Relaxed structures from a DFT study of interstitial H near the interface of HfO2/SiO2 on Si(001)

They can include metastable forms and reference structures, such as a clean host or a free molecule. Learned potentials proposed many of the starting structures, and made any amorphous part.

A periodic cell (H9Hf66O260Si244, charge -1), relaxed in HSE06:
579
Lattice="10.8885 10.8885 0 -10.8885 10.8885 0 1.0762 -0.3654 37.9438" pbc="T T T"
O -2.556 8.103 0.219
O -8.018 13.607 0.176
O 2.862 13.602 0.164
O -2.555 18.991 0.217
Si -1.415 9.257 0.256
Si -6.845 14.735 0.296
Si 4.038 14.728 0.284
Si -1.414 20.145 0.256
Si 1.611 1.721 0.436
Si 2.019 7.047 0.361
Si -6.772 9.377 0.419
Si 4.119 9.383 0.422
Si 1.602 12.605 0.421
Si 2.014 17.929 0.368
Si -3.675 6.965 0.502
Si -3.674 17.852 0.497
Si -1.698 3.565 0.618
Si -3.37 12.679 0.573
Si 7.515 12.675 0.574
Si -1.696 14.456 0.614
Si 0.259 8.143 1.536
Si 0.259 19.032 1.539
Si -8.041 10.932 1.62
Si 2.843 10.935 1.618
Si 3.037 5.46 1.714
Si -5.241 8.19 1.744
Si 5.649 8.189 1.743
Si -2.391 10.899 1.708
Si 8.499 10.898 1.708
Si -5.2 13.666 1.661
Si 5.685 13.666 1.656
Si 3.04 16.343 1.712
Si -2.563 5.378 1.799
Si -2.563 16.267 1.799
Si 0.114 2.76 1.86
Si 0.114 13.646 1.854
Si -1.084 6.791 2.986
Si -9.345 9.527 2.991
Si 1.542 9.527 2.99
Si -3.84 9.569 3.038
Si 7.05 9.568 3.038
Si -6.599 12.261 2.973
Si 4.286 12.262 2.971
Si -1.084 17.678 2.987
Si 1.574 4.158 3.063
Si -6.534 6.796 3.118
Si 4.355 6.798 3.119
Si 1.575 15.042 3.061
Si -1.092 1.286 3.187
Si -3.951 4.104 3.152
Si -1.092 12.175 3.185
Si -3.948 14.992 3.155
Si -2.525 2.706 4.425
Si 0.229 5.49 4.43
Si -7.96 8.187 4.375
Si -2.466 8.163 4.357
Si 2.927 8.189 4.376
Si -5.24 10.914 4.375
Si 5.648 10.914 4.372
Si -7.943 13.626 4.365
Si -2.523 13.592 4.428
Si 2.946 13.626 4.367
Si 0.231 16.376 4.429
Si -2.465 19.051 4.357
Si -5.229 5.467 4.526
Si -10.614 10.833 4.484
Si 0.273 10.833 4.484
Si -5.23 16.355 4.526
Si -6.584 9.542 5.746
Si 4.303 9.544 5.745
Si -1.139 4.091 5.756
Si 4.267 4.079 5.789
Si -3.813 6.835 5.789
Si 1.584 6.844 5.768
Si -1.136 9.495 5.782
Si -3.889 12.249 5.769
Si -9.264 12.259 5.771
Si 1.623 12.259 5.772
Si 6.998 12.252 5.765
Si -1.138 14.978 5.758
Si 4.269 14.97 5.789
Si -3.813 17.724 5.788
Si 1.586 17.732 5.766
Si -1.134 20.383 5.779
Si 0.233 2.73 7.111
Si -2.476 5.45 7.146
Si 2.927 5.472 7.119
Si -5.207 8.193 7.121
Si 5.681 8.194 7.118
Si -7.915 10.908 7.142
Si -2.508 10.884 7.1
Si 2.971 10.909 7.143
Si 8.384 10.888 7.092
Si -5.233 13.617 7.123
Si 0.233 13.618 7.115
Si 5.659 13.621 7.122
Si -2.476 16.338 7.145
Si 2.929 16.363 7.119
Si 0.228 19.049 7.147
Si 0.223 8.158 7.15
Si -1.15 1.364 8.45
Si -3.865 4.084 8.478
Si 1.579 4.115 8.472
Si -6.572 6.811 8.47
Si -1.126 6.806 8.521
Si 4.314 6.812 8.466
Si -9.294 9.531 8.477
Si -3.842 9.545 8.489
Si 1.59 9.531 8.476
Si 7.047 9.554 8.477
Si -6.553 12.267 8.506
Si -1.154 12.252 8.454
Si 4.334 12.274 8.501
Si -3.872 14.974 8.474
Si 1.58 15.007 8.471
Si -1.123 17.697 8.513
Si 0.196 -0.012 9.802
Si -2.513 2.709 9.832
Si 2.977 2.787 9.815
Si -5.215 5.45 9.838
Si 5.668 5.452 9.836
Si -7.911 8.186 9.836
Si 2.975 8.186 9.832
Si 8.391 8.187 9.846
Si 0.188 10.87 9.803
Si 5.717 10.923 9.843
Si -2.523 13.601 9.828
Si 2.977 13.681 9.814
Si 0.23 5.443 9.867
Si -2.504 8.174 9.864
Si -5.175 10.912 9.855
Si 0.232 16.338 9.865
Si 1.595 1.377 11.049
Si 1.582 12.273 11.037
Si -1.174 4.078 11.178
Si 4.337 4.113 11.245
Si -3.879 6.81 11.207
Si 1.611 6.825 11.189
Si 7.006 6.835 11.181
Si -6.508 9.529 11.186
Si -1.161 9.541 11.24
Si 4.375 9.548 11.165
Si 9.733 9.546 11.229
Si -1.191 14.984 11.165
Si 4.343 15.002 11.246
Si 1.612 17.717 11.193
Si -3.84 12.254 11.263
Si 7.051 12.254 11.261
Si 0.219 2.656 12.411
Si -7.894 10.972 12.387
Si 2.986 10.984 12.369
Si 0.191 13.55 12.387
Si 0.247 8.176 12.547
Si -2.535 16.377 12.534
Si 0.25 19.079 12.545
Si -2.531 5.446 12.554
Si 2.993 5.529 12.582
Si -5.183 8.174 12.626
Si 5.706 8.203 12.594
Si -5.19 13.63 12.63
Si 5.703 13.629 12.633
Si 2.999 16.42 12.579
Si -2.536 10.854 12.668
Si 8.361 10.855 12.66
Si 1.552 14.943 13.646
Si 1.577 4.046 13.69
Si -9.191 9.603 13.734
Si 1.686 9.618 13.711
Si -1.123 6.8 13.882
Si -6.575 12.203 13.903
Si -1.082 12.225 13.883
Si 4.296 12.219 13.891
Si 9.828 12.201 13.884
Si -1.138 17.731 13.884
Si 4.275 6.957 14.008
Si 7.036 15 14.022
Si -3.872 15.053 13.981
Si -6.611 6.918 14.053
Si -3.847 9.477 14.128
Si 7.031 9.495 14.113
Si 0.072 5.168 15.036
Si 2.634 13.43 15.018
Si 0.081 16.099 14.999
Si 0.593 0.188 15.149
Si 2.667 2.521 15.053
Si 0.58 11.091 15.126
Si -2.14 13.904 15.098
Si -2.127 2.935 15.153
Si -7.582 8.784 15.218
Si 3.312 8.816 15.182
Si -5.755 10.403 15.206
Si 5.131 10.429 15.189
Si -5.006 5.76 15.322
Si 5.866 5.816 15.288
Si -2.597 7.828 15.417
Si 8.272 7.87 15.432
O 1.588 1.41 15.552
O -1.022 4.067 15.614
O 1.581 12.304 15.554
O -1.019 15.006 15.579
O -3.788 6.767 15.712
O 7.098 6.784 15.742
H 0.855 5.796 16.12
H 0.871 16.712 16.088
O 3.045 14.273 16.341
O 3.098 3.276 16.419
O -2.709 13.167 16.433
O 0.342 10.265 16.523
O 8.25 13.001 16.468
H -5.476 10.844 16.602
H 5.41 10.855 16.589
O 0.379 21.189 16.573
O 5.086 5.505 16.685
O -8.359 8.692 16.687
O 2.555 8.726 16.662
O 5.193 16.321 16.755
O -1.893 8.048 16.884
O -1.93 19.041 16.9
Si 1.319 9.391 17.502
Si 1.349 20.312 17.558
O 6.475 14.328 17.722
O -4.385 14.585 17.794
H -2.405 10.452 17.876
Si 7.885 13.558 17.949
Si -3.002 13.765 17.908
Si 2.606 14.306 17.899
O -0.768 16.902 17.949
Si 2.614 3.372 17.964
O -0.774 5.883 17.951
O 1.087 3.95 18.05
Si 5.302 4.737 18.085
Si -1.019 7.467 18.135
O 0.407 8.228 18.145
O 1.111 14.953 18.059
Si 5.38 15.46 18.107
Si -1.066 18.478 18.169
O 0.361 19.229 18.235
O -1.661 3.471 18.408
O -1.631 14.498 18.372
O 2.644 12.802 18.457
O 3.837 4.251 18.595
Si -0.371 4.456 18.625
O 3.869 15.066 18.583
Si -0.344 15.479 18.607
O -8.831 10.301 18.713
O 1.924 10.302 18.689
O -8.175 12.819 18.658
O -3.379 12.572 18.901
O 7.491 12.386 18.962
Si -2.912 11.044 19.115
O -4.822 5.322 19.343
O 5.907 5.638 19.281
Si 2.048 11.717 19.475
O -1.78 7.72 19.554
O -4.191 10.193 19.636
Si -8.777 11.665 19.606
O -1.889 18.686 19.574
O 0.575 1.219 19.914
O 0.575 12.278 19.873
O 6.643 10.088 19.952
O -0.187 4.661 20.199
O -1.704 11.142 20.193
Si 7.543 11.422 20.247
O -0.198 15.669 20.191
O 9.132 11.098 20.436
O 2.936 11.575 20.808
Si -4.546 16.138 20.796
Si -4.484 4.88 20.873
O -7.958 11.517 20.977
Si -0.56 11.951 20.958
O -3.125 15.424 21.028
Si -0.493 0.97 21.074
O -3.041 4.193 21.079
Si -1.786 7.859 21.168
Si -1.695 18.9 21.178
Hf 5.971 8.844 21.309
Hf -4.647 9.642 21.437
O 5.223 14.769 21.433
O -5.666 15.144 21.445
O 6.383 6.725 21.481
O -0.423 19.711 21.541
O 3.156 5.814 21.647
O 7.09 12.063 21.646
O -4.578 6.22 21.703
O 4.106 8.264 21.733
O -0.769 8.898 21.745
O 3.491 16.747 21.66
Hf -1.187 4.389 21.83
O -3.249 8.28 21.78
O -0.987 13.308 21.811
Hf -1.241 15.386 21.777
O -0.832 2.347 21.922
O -1.638 6.455 22.005
O 1.506 7.822 22.043
O 7.878 8.628 22.01
O -1.647 17.471 22.01
O 1.9 18.803 21.977
O -6.353 8.399 22.085
Si 3.84 4.464 22.226
O 0.053 11.176 22.242
O 2.762 14.149 22.185
Si 3.915 15.279 22.21
O 2.876 3.185 22.255
Si 2.958 7.28 22.292
O -3.449 10.9 22.298
Si 3.319 18.209 22.325
O 11.005 11.089 22.36
O 5.365 10.298 22.581
Hf 3.076 11.981 22.727
O -5.893 10.752 22.751
Hf -7.629 11.992 22.917
Hf 0.602 9.27 23.085
O 0.314 15.713 23.116
Hf 0.809 20.091 23.055
O 0.376 4.789 23.169
O 2.537 10.036 23.227
Hf -3.427 6.565 23.283
Hf 7.557 6.741 23.32
O -8.295 10.029 23.466
Hf 6.554 11.762 23.531
O 1.482 12.734 23.63
O 4.829 12.822 23.58
O 1.569 1.834 23.763
Hf -4.366 11.78 23.794
O -5.928 13.103 23.826
O -4.466 16.025 23.78
O -2.056 4.812 23.943
O 3.767 4.77 23.857
Hf -0.551 12.471 23.861
O 3.826 15.496 23.868
O -2.091 15.834 23.932
Hf -0.438 1.523 23.962
O -4.444 4.917 23.964
O 3.28 7.348 23.978
O 5.832 7.711 23.997
O 8.397 12.848 24.039
O -2.593 13.036 23.982
O 3.406 18.125 24.028
Hf 4.359 9.292 24.136
Hf 1.797 14.743 24.123
Hf 1.836 3.838 24.211
O -4.967 7.568 24.219
Hf -6.425 9.214 24.157
O 0.602 18.69 24.549
O 0.525 7.849 24.601
Hf -0.53 6.024 24.714
O -0.327 10.685 24.697
Hf -0.495 16.942 24.715
O -2.18 7.405 24.772
O 10.629 10.617 24.776
O -2.161 18.388 24.784
O 6.169 10.196 24.906
Hf 5.002 6.029 24.964
O -4.698 10.133 24.956
Hf -3.447 14.614 24.972
O 3.649 11.219 25.084
Hf 7.511 14.467 25.081
Hf 5.031 16.794 25.053
O -7.158 11.388 25.201
O 0.052 13.959 25.207
O 0.09 3.077 25.298
O 1.343 16.378 25.427
O 1.326 5.529 25.47
O 6.53 12.584 25.532
Hf 4.49 13.104 25.692
O -4.284 12.551 25.768
O 2.648 13.893 25.838
O 2.697 3.059 25.949
Hf 2.081 7.369 25.948
O -5.311 15.032 25.886
O -7.228 8.793 26.014
O 3.658 8.802 26.036
Hf -6.317 13.186 26.011
Hf 2.133 18.215 25.983
O 5.535 14.875 26.067
O 6.678 6.313 26.309
O -4.221 6.238 26.415
O 3.698 6.09 26.488
O -2.317 9.755 26.532
O 8.564 9.79 26.546
O 3.7 16.938 26.53
O -1.151 5.983 26.612
O -1.118 16.913 26.596
Hf -2.631 7.56 26.749
Hf 8.27 7.602 26.784
O 1.202 9.15 26.843
Hf 10.497 10.441 26.792
Hf -0.425 10.474 26.753
Hf 6.777 10.65 26.773
O 1.428 0.784 26.917
Hf -7.89 10.479 26.904
Hf 2.966 10.499 26.922
Hf -4.112 10.633 26.856
O 1.409 11.691 26.857
O -2.93 14.671 26.892
O 1.229 19.997 26.859
O -2.925 3.742 26.983
O -0.998 12.386 27.042
O 9.903 12.354 27.077
Hf 0.881 13.628 27.109
Hf 0.908 2.721 27.165
O 4.638 11.821 27.354
O -6.141 11.589 27.471
O -4.417 8.789 27.619
O 6.466 8.811 27.564
Hf -4.435 15.764 27.834
O 1.85 6.942 28.045
O -0.98 7.915 28.037
Hf 6.469 15.787 27.964
O 1.869 17.779 28.046
O -0.965 18.833 28.04
O -5.908 14.206 28.133
O -0.517 3.91 28.238
O 7.222 12.026 28.202
O -0.536 14.821 28.2
O 2.242 3.801 28.342
O -3.569 11.922 28.325
O 2.213 14.665 28.292
Hf -2.063 13.413 28.377
Hf 8.854 13.38 28.415
Hf 3.232 5.558 28.454
Hf 3.318 16.366 28.498
O -2.914 17.047 28.521
O -2.901 6.139 28.607
O 4.848 14.573 28.591
Hf -0.979 5.858 28.749
Hf -0.978 16.763 28.739
O 5.144 6.304 28.821
O -5.73 6.384 28.885
O -8.134 9.678 28.866
O 2.689 9.712 28.87
O 10.604 10.326 28.898
O -0.331 10.353 28.851
Hf 0.737 8.54 28.963
Hf 0.809 19.401 28.967
Hf 5.556 12.77 29.218
Hf -5.281 12.622 29.266
O 0.907 1.876 29.406
Hf -5.155 8.303 29.433
Hf 5.731 8.279 29.377
O 0.897 12.761 29.369
O -3.65 14.359 29.413
O 7.263 14.322 29.454
O 5.347 10.416 29.614
O -5.511 10.448 29.776
O -7.191 12.364 29.935
O 3.701 12.363 29.927
O 0.143 6.94 30.119
O 0.135 17.84 30.117
Hf 2.354 2.967 30.216
Hf 2.337 13.857 30.181
O 9.248 12.743 30.307
O -1.64 12.802 30.276
O 2.923 5.104 30.372
O -3.546 8.184 30.421
O 7.328 8.195 30.387
O 2.807 16.008 30.376
Hf -7.361 10.323 30.547
Hf 3.562 10.332 30.506
Hf -0.038 11.392 30.572
Hf 10.877 11.371 30.601
O -1.38 4.626 30.795
O -1.374 15.537 30.769
O -6.541 8.44 30.921
O 4.368 8.434 30.875
O 0.839 9.366 30.877
O 0.945 20.239 30.889
O 5.841 13.331 31.276
O -5.07 13.391 31.266
Hf -2.992 14.138 31.391
Hf 7.904 14.111 31.424
O 1.905 11.718 31.615
O 1.927 0.831 31.651
O 1.057 3.702 31.664
O 1.046 14.552 31.668
Si 7.692 8.408 31.943
Si -0.321 4.486 31.99
Si -3.2 8.4 31.977
O 3.508 14.286 32.04
Si -0.321 15.366 31.969
O 3.485 3.384 32.089
O -3.839 4.905 32.118
Hf 0.243 7.858 32.13
O -3.827 15.821 32.103
Hf 0.262 18.741 32.126
O -1.741 7.84 32.233
O -1.734 18.745 32.193
O 2.376 7.214 32.261
O -3.444 9.946 32.349
O 7.447 9.954 32.323
O -1.04 10.998 32.276
O 9.871 10.956 32.298
O 2.374 18.089 32.293
Hf 2.497 5.19 32.451
Si -6.082 13.487 32.541
Si 4.802 13.474 32.522
Hf 2.49 16.063 32.46
O 0.334 5.81 32.626
O -3.102 12.602 32.633
O 0.336 16.687 32.609
O -7.675 9.835 32.741
O 3.205 9.834 32.686
O 7.821 12.589 32.677
O -4.402 7.582 32.803
O 6.493 7.596 32.779
Si -2.502 11.145 32.93
Si 8.405 11.121 32.944
O -6.654 12.018 32.944
O 4.206 12.015 32.921
O 4.722 5.954 32.96
Hf -6.847 7.94 32.978
Hf 4.043 7.948 32.951
Si 2.71 11.349 32.993
Si -8.152 11.355 33.031
O 4.716 16.828 32.974
O -1.095 3.574 33.119
Si -4.526 5.927 33.124
Si 6.369 5.945 33.112
O -1.115 14.469 33.098
O 0.288 8.701 33.934
O -5.475 14.204 33.874
O 5.405 14.184 33.861
O 0.288 19.578 33.933
O 1.901 11.643 34.327
O 1.915 0.768 34.353
O 2.432 5.212 34.416
O 2.415 16.083 34.43
O -3.709 5.824 34.535
O -3.712 16.73 34.527
O 8.253 10.932 34.568
O -2.639 10.966 34.557
Si -0.906 14.317 34.749
Si -0.899 3.421 34.769
O 3.408 7.629 34.815
O 3.404 18.498 34.841
O 0.623 2.872 35.131
O 0.612 13.75 35.109
O -1.269 4.887 35.327
O -1.631 7.441 35.266
O -2.1 13.394 35.283
O 8.804 13.368 35.291
O -1.264 15.787 35.307
O -1.637 18.34 35.263
O 3.479 2.527 35.374
Si 2.442 6.461 35.433
Si -0.139 8.123 35.364
O 3.474 13.394 35.358
Si -5.786 13.678 35.395
Si 5.097 13.658 35.383
Si 2.43 17.333 35.446
Si -0.141 19.01 35.365
Si 1.955 1.938 35.478
Si -2.412 6.043 35.495
O 6.198 12.447 35.529
O -4.694 12.461 35.541
Si 1.944 12.812 35.457
Si -2.411 16.938 35.486
Si -3.083 12.133 35.572
Si 7.808 12.114 35.572
O 0.937 6.981 35.742
O 0.926 17.861 35.75
O -0.09 9.207 36.607
O -5.455 14.681 36.641
O 5.426 14.665 36.626
O -0.088 20.096 36.607
O 1.875 1.24 36.939
O 2.877 5.901 36.899
O 1.867 12.121 36.923
O 2.861 16.774 36.914
O -3.034 5.993 36.995
O -3.027 16.878 36.989
O -2.743 11.674 37.075
O 8.135 11.663 37.081
H -0.136 3.631 37.238
H -5.052 9.584 37.152
H 5.842 9.592 37.157
H -0.138 14.52 37.231
O -6.779 7.879 37.895
O 4.113 7.887 37.894
